Relaxed structures: P63/mmc Pr(0001) on Cmc21 Si2N2O(010)

7 cells of Pr(0001) on 2 of Si2N2O(010), with [1-540] along [001]; the film is strained by +3.9% and −1.7% in the plane and −1.5% along its normal. The learned potential PET-MAD placed the film on the substrate, for up to three pairs of terminations. DFT then relaxed up to 6 Å on each side of the interface, with the rest of the substrate held and the rest of the film rigid, and the same atoms of each slab alone.

The strained slab of P63/mmc Pr(0001) alone (Pr28), relaxed in r2SCAN+rVV10:
28
Lattice="-9.6977 0 0 -4.8488 -8.8743 0 0 0 22.4" pbc="T T F"
Pr -12.627 -8.854 6.891
Pr -9.162 -7.59 6.89
Pr -5.698 -6.317 6.895
Pr -11.931 -5.051 6.889
Pr -8.471 -3.785 6.891
Pr -5.005 -2.517 6.891
Pr -1.542 -1.251 6.896
Pr -5.006 -8.355 9.703
Pr -11.241 -7.089 9.702
Pr -7.779 -5.821 9.703
Pr -4.313 -4.551 9.703
Pr -10.549 -3.285 9.706
Pr -7.085 -2.015 9.702
Pr -3.623 -0.748 9.706
Pr -8.7 -7.728 12.75
Pr -5.237 -6.46 12.75
Pr -11.471 -5.192 12.75
Pr -8.008 -3.925 12.75
Pr -4.544 -2.657 12.75
Pr -1.081 -1.389 12.75
Pr -7.315 -0.121 12.75
Pr -6.633 -8.183 15.507
Pr -12.867 -6.916 15.507
Pr -9.404 -5.648 15.507
Pr -5.941 -4.38 15.507
Pr -2.477 -3.112 15.507
Pr -8.711 -1.845 15.507
Pr -5.248 -0.577 15.507

The interface (N56O28Pr28Si56), relaxed in r2SCAN+rVV10:
168
Lattice="-9.6977 0 0 -4.8488 -8.8743 0 0 0 43.2" pbc="T T F"
O -11.606 -8.872 7.023
O -6.757 -8.872 7.023
N -8.96 -7.148 7.566
N -4.111 -7.148 7.566
N -8.959 -1.725 7.567
N -4.11 -1.725 7.567
Si -12.264 -7.533 7.697
Si -7.415 -7.533 7.697
Si -7.413 -1.339 7.693
Si -2.564 -1.339 7.693
N -11.347 -6.918 8.94
N -6.498 -6.918 8.94
N -6.497 -1.954 8.939
N -1.649 -1.954 8.939
Si -9.667 -7.328 9.075
Si -4.818 -7.328 9.075
Si -9.666 -1.543 9.075
Si -4.817 -1.543 9.075
O -14.429 -8.873 9.635
O -9.58 -8.873 9.635
O -11.83 -4.436 9.827
O -6.981 -4.436 9.827
Si -12.13 -5.982 10.181
Si -7.281 -5.982 10.181
Si -7.281 -2.89 10.181
Si -2.433 -2.89 10.181
N -8.947 -6.341 10.308
N -4.098 -6.341 10.308
N -8.948 -2.53 10.309
N -4.099 -2.53 10.309
N -11.372 -6.362 11.678
N -6.524 -6.362 11.678
N -6.523 -2.512 11.678
N -1.674 -2.512 11.678
Si -9.698 -6.002 11.822
Si -4.849 -6.002 11.822
Si -9.698 -2.872 11.823
Si -4.849 -2.872 11.823
O -9.451 -4.437 12.179
O -4.603 -4.437 12.179
O -7.019 0 12.563
O -2.17 0 12.563
Si -12.123 -7.306 12.904
Si -7.274 -7.306 12.904
Si -7.274 -1.568 12.904
Si -2.425 -1.568 12.904
N -8.948 -6.944 13.052
N -4.1 -6.944 13.052
N -8.948 -1.93 13.052
N -4.1 -1.93 13.052
N -11.373 -6.944 14.417
N -6.524 -6.944 14.417
N -6.524 -1.93 14.417
N -1.675 -1.93 14.417
Si -9.699 -7.306 14.564
Si -4.85 -7.306 14.564
Si -9.699 -1.568 14.564
Si -4.85 -1.568 14.564
O -9.443 0 14.904
O -4.594 0 14.904
O -11.867 -4.437 15.308
O -7.019 -4.437 15.308
Si -12.123 -6.005 15.649
Si -7.274 -6.005 15.649
Si -7.274 -2.869 15.649
Si -2.425 -2.869 15.649
N -8.948 -6.367 15.796
N -4.1 -6.367 15.796
N -8.949 -2.507 15.796
N -4.1 -2.507 15.796
N -11.373 -6.367 17.161
N -6.524 -6.367 17.161
N -6.524 -2.507 17.161
N -1.675 -2.507 17.161
Si -9.699 -6.005 17.309
Si -4.85 -6.005 17.309
Si -9.699 -2.869 17.309
Si -4.85 -2.869 17.309
O -9.443 -4.437 17.649
O -4.594 -4.437 17.649
O -7.019 0 18.053
O -2.17 0 18.053
Si -12.123 -7.306 18.393
Si -7.274 -7.306 18.393
Si -7.274 -1.568 18.393
Si -2.425 -1.568 18.393
N -8.948 -6.944 18.541
N -4.1 -6.944 18.541
N -8.948 -1.93 18.541
N -4.1 -1.93 18.541
N -11.373 -6.944 19.906
N -6.524 -6.944 19.906
N -6.524 -1.93 19.906
N -1.675 -1.93 19.906
Si -9.699 -7.306 20.053
Si -4.85 -7.306 20.053
Si -9.699 -1.568 20.053
Si -4.85 -1.568 20.053
O -9.441 -8.872 20.404
O -9.436 -0.004 20.399
O -11.901 -4.437 20.712
O -6.971 -4.435 20.853
Si -12.13 -5.99 21.123
Si -7.256 -6.009 21.147
Si -7.27 -2.865 21.144
Si -2.433 -2.885 21.131
N -4.097 -6.38 21.304
N -8.945 -6.323 21.255
N -8.961 -2.556 21.262
N -4.104 -2.511 21.277
N -6.516 -6.433 22.649
N -11.371 -6.274 22.648
N -1.693 -2.624 22.675
N -6.536 -2.437 22.652
Si -9.677 -6.01 22.776
Si -4.861 -6.014 22.819
Si -9.7 -2.899 22.78
Si -4.873 -2.854 22.779
O -4.669 -4.428 23.122
O -9.407 -4.452 23.242
O -11.955 -8.749 23.496
O -2.193 -0.129 23.452
Si -7.244 -7.439 23.849
Si -7.309 -1.452 23.843
Si -12.099 -7.178 23.924
N -8.924 -7.034 23.924
Si -2.413 -1.666 23.94
N -4.119 -1.956 24.027
N -8.974 -1.89 23.959
N -4.085 -6.845 24.115
N -6.557 -7.2 25.381
N -11.258 -6.798 25.395
N -6.628 -1.685 25.392
Si -9.552 -7.156 25.526
N -1.653 -2.041 25.461
Si -9.649 -1.701 25.541
Si -4.934 -1.661 25.521
Si -4.875 -7.27 25.638
O -9.404 -8.849 25.994
O -9.257 -0.066 25.952
Pr -10.729 -4.419 26.445
Pr -11.746 -8.522 27.094
Pr -7.04 -3.098 27.344
Pr -7.339 -6.701 27.535
Pr -3.203 -1.511 27.695
Pr -4.083 -5.404 28.006
Pr -9.74 -0.822 28.382
Pr -9.756 -6.28 30.433
Pr -2.524 -3.635 30.5
Pr -5.6 -1.237 30.459
Pr -6.173 -4.91 30.694
Pr -7.007 -8.722 30.795
Pr -13.06 -7.523 30.759
Pr -8.866 -2.632 30.826
Pr -10.899 -8.092 33.624
Pr -7.436 -6.824 33.624
Pr -3.972 -5.556 33.624
Pr -10.206 -4.289 33.624
Pr -6.743 -3.021 33.624
Pr -3.279 -1.753 33.624
Pr -9.514 -0.485 33.624
Pr -8.832 -8.547 36.381
Pr -5.368 -7.28 36.381
Pr -11.603 -6.012 36.381
Pr -8.139 -4.744 36.381
Pr -4.676 -3.477 36.381
Pr -1.212 -2.209 36.381
Pr -7.447 -0.941 36.381
